Relaxed crystal structures

TiP3N6 (P-62c), relaxed in r2SCAN+rVV10:
{"group": "P-62c", "cell": {"a": 7.178, "c": 5.322}, "sites": [["Ti", "2a", 0, 0, 0], ["P", "6h", 0.1229, 0.4312, 0.25], ["N", "6g", 0.2725, 0, 0], ["N", "6h", 0.1038, 0.6402, 0.25]]}

TiP3N6 (C2/c), relaxed in r2SCAN+rVV10:
{"group": "I2/a", "cell": {"a": 9.028, "b": 4.679, "c": 10.626, "beta": 90.79}, "sites": [["Ti", "4c", 0.25, 0.75, 0.25], ["P", "4e", 0.25, 0.9139, 0], ["P", "8f", 0.0158, 0.221, 0.1629], ["N", "8f", 0.9411, 0.0241, 0.2737], ["N", "8f", 0.1678, 0.0781, 0.1147], ["N", "8f", 0.869, 0.2888, 0.0753]]}

TiP3N6 (P21), relaxed in r2SCAN+rVV10:
{"group": "P2_1", "cell": {"a": 6.749, "b": 4.731, "c": 6.843, "beta": 107.63}, "sites": [["Ti", "2a", 0.2957, 0.25, 0.1797], ["P", "2a", 0.7515, 0.272, 0.1005], ["P", "2a", 0.9273, 0.5871, 0.5668], ["P", "2a", 0.4053, 0.2728, 0.7413], ["N", "2a", 0.3232, 0.1822, 0.5017], ["N", "2a", 0.9439, 0.2583, 0.5507], ["N", "2a", -0.0044, 0.1746, 0.1813], ["N", "2a", 0.6079, 0.1114, 0.2209], ["N", "2a", 0.2779, 1.1114, 0.88], ["N", "2a", 0.6599, 0.2029, 0.8477]]}

TiP3N6 (C2/c), relaxed in r2SCAN+rVV10:
{"group": "C2/c", "cell": {"a": 8.631, "b": 4.807, "c": 22.287, "beta": 113.69}, "sites": [["Ti", "4a", 0, 0, 0], ["Ti", "4e", 0, 0.2678, 0.25], ["P", "8f", 0.2573, 0.4933, 0.0917], ["P", "8f", 0.9235, 0.4922, 0.0895], ["P", "8f", 0.2072, 0.5536, 0.2083], ["N", "8f", 0.0626, 0.3651, 0.0626], ["N", "8f", 0.2476, 0.8139, 0.0636], ["N", "8f", 0.8817, 0.8167, 0.0659], ["N", "8f", 0.3317, 0.4907, 0.1718], ["N", "8f", 0.0116, 0.4714, 0.1694], ["N", "8f", 0.2408, 0.8819, 0.2243]]}

TiP3N6 (P1), relaxed in r2SCAN+rVV10:
{"group": "P1", "cell": {"a": 8.66, "b": 9.793, "c": 10.891, "alpha": 109.2, "beta": 90.33, "gamma": 90}, "sites": [["Ti", "1a", 0, 0, 0], ["Ti", "1a", 0.0002, 0.499, 0.0008], ["Ti", "1a", 0.2478, 0.6928, 0.5116], ["Ti", "1a", 0.2489, 0.193, 0.5114], ["Ti", "1a", 0.4975, 0.25, 0.0009], ["Ti", "1a", 0.4985, 0.7497, 0.9996], ["Ti", "1a", 0.7494, 0.4425, 0.512], ["Ti", "1a", 0.7488, 0.9424, 0.5105], ["P", "1a", 0.0808, 0.4861, 0.3147], ["P", "1a", 0.0809, 0.9864, 0.3145], ["P", "1a", 0.0837, 0.9957, 0.6804], ["P", "1a", 0.0847, 0.4964, 0.6823], ["P", "1a", 0.2445, 0.1106, 0.9167], ["P", "1a", 0.2466, 0.6118, 0.9196], ["P", "1a", 0.2522, 0.4218, 0.0864], ["P", "1a", 0.2516, 0.9226, 0.0855], ["P", "1a", 0.4163, 0.4863, 0.3208], ["P", "1a", 0.416, 0.9997, 0.6867], ["P", "1a", 0.4172, 0.5001, 0.6873], ["P", "1a", 0.4169, 0.9869, 0.3192], ["P", "1a", 0.5799, 0.7354, 0.3148], ["P", "1a", 0.5811, 0.2366, 0.3157], ["P", "1a", 0.5838, 0.2471, 0.683], ["P", "1a", 0.5837, 0.7477, 0.6827], ["P", "1a", 0.7478, 0.6701, 0.0834], ["P", "1a", 0.7485, 0.1705, 0.0847], ["P", "1a", 0.7494, 0.3592, 0.918], ["P", "1a", 0.7493, 0.8595, 0.9186], ["P", "1a", 0.9163, 0.7491, 0.6855], ["P", "1a", 0.917, 0.237, 0.3183], ["P", "1a", 0.9165, 0.2491, 0.6857], ["P", "1a", 0.9166, 0.7363, 0.3174], ["N", "1a", 0.0583, 0.1624, 0.3704], ["N", "1a", 0.058, 0.6621, 0.37], ["N", "1a", 0.0643, 0.1394, 0.6351], ["N", "1a", 0.0645, 0.6395, 0.6359], ["N", "1a", 0.0904, 0.416, 0.1572], ["N", "1a", 0.0904, 0.9177, 0.1571], ["N", "1a", 0.0907, 0.0422, 0.8386], ["N", "1a", 0.0932, 0.5422, 0.8401], ["N", "1a", 0.2309, 0.5692, 0.0505], ["N", "1a", 0.2321, 0.0706, 0.0494], ["N", "1a", 0.2474, 0.474, 0.3829], ["N", "1a", 0.2482, 0.9739, 0.3812], ["N", "1a", 0.2512, 0.9168, 0.6257], ["N", "1a", 0.2523, 0.4172, 0.6273], ["N", "1a", 0.2618, 0.7857, 0.9535], ["N", "1a", 0.2651, 0.2849, 0.9534], ["N", "1a", 0.4059, 0.0535, 0.8449], ["N", "1a", 0.4061, 0.4095, 0.164], ["N", "1a", 0.4078, 0.9115, 0.1614], ["N", "1a", 0.4089, 0.557, 0.8465], ["N", "1a", 0.437, 0.138, 0.6326], ["N", "1a", 0.4373, 0.6381, 0.633], ["N", "1a", 0.4387, 0.6614, 0.3683], ["N", "1a", 0.4395, 0.1618, 0.3682], ["N", "1a", 0.5581, 0.4124, 0.3731], ["N", "1a", 0.5577, 0.9115, 0.3711], ["N", "1a", 0.5653, 0.3908, 0.6378], ["N", "1a", 0.5646, 0.8909, 0.6369], ["N", "1a", 0.5863, 0.6676, 0.1564], ["N", "1a", 0.5881, 0.1679, 0.1577], ["N", "1a", 0.592, 0.7954, 0.8418], ["N", "1a", 0.5928, 0.2935, 0.8417], ["N", "1a", 0.7282, 0.3182, 0.0488], ["N", "1a", 0.731, 0.8183, 0.0492], ["N", "1a", 0.7481, 0.7233, 0.3802], ["N", "1a", 0.7489, 0.2233, 0.3811], ["N", "1a", 0.7504, 0.6672, 0.6272], ["N", "1a", 0.7507, 0.1671, 0.6271], ["N", "1a", 0.7688, 0.0336, 0.9541], ["N", "1a", 0.7688, 0.533, 0.9529], ["N", "1a", 0.9043, 0.6591, 0.1602], ["N", "1a", 0.9054, 0.1607, 0.1606], ["N", "1a", 0.9095, 0.303, 0.8444], ["N", "1a", 0.909, 0.8039, 0.8441], ["N", "1a", 0.9369, 0.8863, 0.63], ["N", "1a", 0.9378, 0.3871, 0.6315], ["N", "1a", 0.9384, 0.4121, 0.367], ["N", "1a", 0.9386, 0.9116, 0.3662]]}

TiP3N6 (C2), relaxed in r2SCAN+rVV10:
{"group": "C2", "cell": {"a": 9.285, "b": 4.74, "c": 4.899, "beta": 88.15}, "sites": [["Ti", "2b", 0, 0.54, 0.5], ["P", "2a", 0, 0.0207, 0], ["P", "4c", 0.7514, 0.3278, 0.3239], ["N", "4c", 0.9088, 0.2315, 0.2044], ["N", "4c", 0.0988, 0.8044, 0.175], ["N", "4c", 0.792, 0.6475, 0.4032]]}

TiP3N6 (Pnnm), relaxed in r2SCAN+rVV10:
{"group": "Pnnm", "cell": {"a": 4.561, "b": 34.049, "c": 2.797}, "sites": [["Ti", "4g", 0.4323, 0.0856, 0.5], ["P", "4g", 0.9276, 0.031, 0], ["P", "4g", 0.9344, 0.1403, 0], ["P", "4g", -0.081, 0.227, 0], ["N", "4g", 0.2064, 0.0593, 0], ["N", "4g", 0.7358, 0.0357, 0.5], ["N", "4g", 0.6611, 0.1114, 0], ["N", "4g", 0.1273, 0.1359, 0.5], ["N", "4g", 0.8012, 0.1857, 0], ["N", "4g", 0.6184, 0.2588, 0]]}

TiP3N6 (C2/c), relaxed in r2SCAN+rVV10:
{"group": "C2/c", "cell": {"a": 9.556, "b": 9.09, "c": 5.249, "beta": 113.29}, "sites": [["Ti", "4e", 0, 0.1228, 0.25], ["P", "4e", 0, 0.7992, 0.25], ["P", "8f", 0.1911, 0.425, 0.1804], ["N", "8f", 0.0962, 0.2702, 0.0548], ["N", "8f", 0.116, 0.0902, 0.6792], ["N", "8f", 0.1529, 0.4582, 0.4414]]}

ScP3N6 (P-1), no spin, relaxed in r2SCAN+rVV10:
{"group": "P-1", "cell": {"a": 5.291, "b": 6.683, "c": 6.757, "alpha": 91.92, "beta": 107.95, "gamma": 107.59}, "sites": [["Sc", "2i", 0.1871, 0.0981, 0.3399], ["P", "2i", 0.1749, 0.603, 0.2806], ["P", "2i", 0.3009, 0.7839, 0.7178], ["P", "2i", 0.3436, 0.2262, 0.8588], ["N", "2i", 0.0303, 0.2517, 0.78], ["N", "2i", 0.0015, 0.3513, 0.2714], ["N", "2i", 0.2508, 0.0137, 0.6763], ["N", "2i", 0.3809, 0.7055, 0.5227], ["N", "2i", 0.3806, 0.6042, 0.1509], ["N", "2i", 0.3997, 0.161, 0.0945]]}

TiP3N6 (P21/c), relaxed in r2SCAN+rVV10:
{"group": "P2_1/n", "cell": {"a": 8.6, "b": 4.799, "c": 22.139, "beta": 113.15}, "sites": [["Ti", "2a", 0, 0, 0], ["Ti", "2d", 0.5, 0.5, 0], ["Ti", "4e", 0.4991, 0.7314, 0.2495], ["P", "4e", 0.2562, 0.4945, 0.0917], ["P", "4e", 0.9232, 0.4914, 0.0897], ["P", "4e", 0.202, 0.5567, 0.2087], ["P", "4e", 0.7557, 0.9945, 0.0903], ["P", "4e", 0.4257, 0.9955, 0.0923], ["P", "4e", 0.7139, 0.9048, 0.2088], ["N", "4e", 0.0617, 0.3661, 0.0621], ["N", "4e", 0.2483, 0.8182, 0.0652], ["N", "4e", 0.8813, 0.8156, 0.0649], ["N", "4e", 0.3251, 0.4827, 0.1713], ["N", "4e", 0.0063, 0.4717, 0.1702], ["N", "4e", 0.2408, 0.886, 0.2233], ["N", "4e", 0.5627, 0.8646, 0.0633], ["N", "4e", 0.7468, 0.3147, 0.0632], ["N", "4e", 0.3826, 0.3183, 0.0664], ["N", "4e", 0.8311, -0.0043, 0.1707], ["N", "4e", 0.5147, 0.9773, 0.172], ["N", "4e", 0.7044, 0.5752, 0.223]]}

TiP3N6 (P21), relaxed in r2SCAN+rVV10:
{"group": "P2_1", "cell": {"a": 4.793, "b": 8.609, "c": 10.416, "beta": 102.31}, "sites": [["Ti", "2a", 0.2502, 0.01, -0.0002], ["Ti", "2a", 0.7513, 0.2584, 0.499], ["P", "2a", 0.839, 0.175, 0.1835], ["P", "2a", 0.8412, 0.8441, 0.1792], ["P", "2a", 0.885, 1.0023, 0.4172], ["P", "2a", 0.3387, 0.6759, 0.1803], ["P", "2a", 0.3396, 0.3442, 0.1848], ["P", "2a", 0.5382, 0.5144, 0.4178], ["N", "2a", 0.9411, 1.0107, 0.1241], ["N", "2a", 0.4909, 0.1944, 0.1302], ["N", "2a", 0.4936, 0.8272, 0.1291], ["N", "2a", 0.9263, 0.1629, 0.3426], ["N", "2a", 0.9349, 0.8457, 0.3404], ["N", "2a", 0.5686, 0.0271, 0.4457], ["N", "2a", 0.4439, 0.5102, 0.1271], ["N", "2a", 0.9933, 0.6947, 0.1261], ["N", "2a", 0.9922, 0.3271, 0.1335], ["N", "2a", 0.4118, 0.6699, 0.3413], ["N", "2a", 0.4324, 0.3523, 0.3442], ["N", "2a", 0.8816, 0.4907, 0.4465]]}

TiP3N6 (P21212), relaxed in r2SCAN+rVV10:
{"group": "P2_12_12", "cell": {"a": 9.257, "b": 4.765, "c": 4.924}, "sites": [["Ti", "2b", 0, 0.5, 0.5307], ["P", "2a", 0, 0, 0.0199], ["P", "4c", 0.749, 0.3014, 0.3235], ["N", "4c", 0.9017, 0.2065, 0.2001], ["N", "4c", 0.5927, 0.2835, 0.1755], ["N", "4c", 0.7932, 0.6167, 0.4101]]}

TiP3N6 (P21/c), relaxed in r2SCAN+rVV10:
{"group": "P2_1/n", "cell": {"a": 9.363, "b": 9.4, "c": 5.203, "beta": 114.53}, "sites": [["Ti", "4e", 0.9593, 0.9007, 0.2159], ["P", "4e", -0.008, 0.2096, 0.2556], ["P", "4e", 0.3067, 0.0859, 0.3264], ["P", "4e", 0.6911, 0.0706, 0.1936], ["N", "4e", 0.2961, 0.0552, 0.0114], ["N", "4e", 0.5898, 0.2081, 0.0421], ["N", "4e", 0.1099, 0.0913, 0.2146], ["N", "4e", 0.8827, 0.1068, 0.3592], ["N", "4e", 0.6315, 0.0263, 0.4256], ["N", "4e", 0.3984, 0.2369, 0.4343]]}

ScP3N6 (P21), no spin, relaxed in r2SCAN+rVV10:
{"group": "P2_1", "cell": {"a": 4.798, "b": 8.719, "c": 10.631, "beta": 102.13}, "sites": [["Sc", "2a", 0.2498, 0.01, -0.0001], ["Sc", "2a", 0.7546, 0.2592, 0.5045], ["P", "2a", 0.8378, 0.1743, 0.1863], ["P", "2a", 0.8373, 0.8456, 0.1807], ["P", "2a", 0.8829, 1.0016, 0.4145], ["P", "2a", 0.3367, 0.675, 0.181], ["P", "2a", 0.3403, 0.3454, 0.187], ["P", "2a", 0.5368, 0.5167, 0.4145], ["N", "2a", 0.9297, 1.0107, 0.1261], ["N", "2a", 0.4923, 0.1982, 0.1325], ["N", "2a", 0.4928, 0.823, 0.1304], ["N", "2a", 0.9218, 0.1597, 0.3417], ["N", "2a", 0.9264, 0.8483, 0.3381], ["N", "2a", 0.5706, 0.0217, 0.4508], ["N", "2a", 0.4305, 0.5105, 0.1269], ["N", "2a", 0.9935, 0.6992, 0.1295], ["N", "2a", 0.9946, 0.3231, 0.1373], ["N", "2a", 0.4168, 0.669, 0.3383], ["N", "2a", 0.4356, 0.3574, 0.3424], ["N", "2a", 0.8836, 0.4976, 0.4511]]}

TiP3N6 (Pca21), relaxed in r2SCAN+rVV10:
{"group": "Pca2_1", "cell": {"a": 9.902, "b": 5.337, "c": 8.577}, "sites": [["Ti", "4a", 0.0213, 0.1882, 0], ["P", "4a", 0.1159, 0.6263, 0.1661], ["P", "4a", 0.16, 0.2684, 0.6486], ["P", "4a", 0.2484, 0.9291, 0.4155], ["N", "4a", 0.04, 0.4781, 0.6533], ["N", "4a", 0.1284, 0.0739, 0.508], ["N", "4a", 0.1387, 0.8509, 0.0426], ["N", "4a", 0.1503, 0.7154, 0.342], ["N", "4a", 0.1532, 0.1136, 0.8134], ["N", "4a", 0.1918, 0.3757, 0.1117]]}

ScP3N6 (Pca21), no spin, relaxed in r2SCAN+rVV10:
{"group": "Pca2_1", "cell": {"a": 9.994, "b": 5.429, "c": 8.563}, "sites": [["Sc", "4a", 0.0189, 0.1999, 0], ["P", "4a", 0.1206, 0.6323, 0.167], ["P", "4a", 0.1592, 0.2683, 0.6476], ["P", "4a", 0.2488, 0.934, 0.416], ["N", "4a", 0.0359, 0.4663, 0.6592], ["N", "4a", 0.1293, 0.0815, 0.5043], ["N", "4a", 0.1412, 0.8568, 0.0461], ["N", "4a", 0.1568, 0.7164, 0.3435], ["N", "4a", 0.1544, 0.1088, 0.81], ["N", "4a", 0.1964, 0.3868, 0.1119]]}
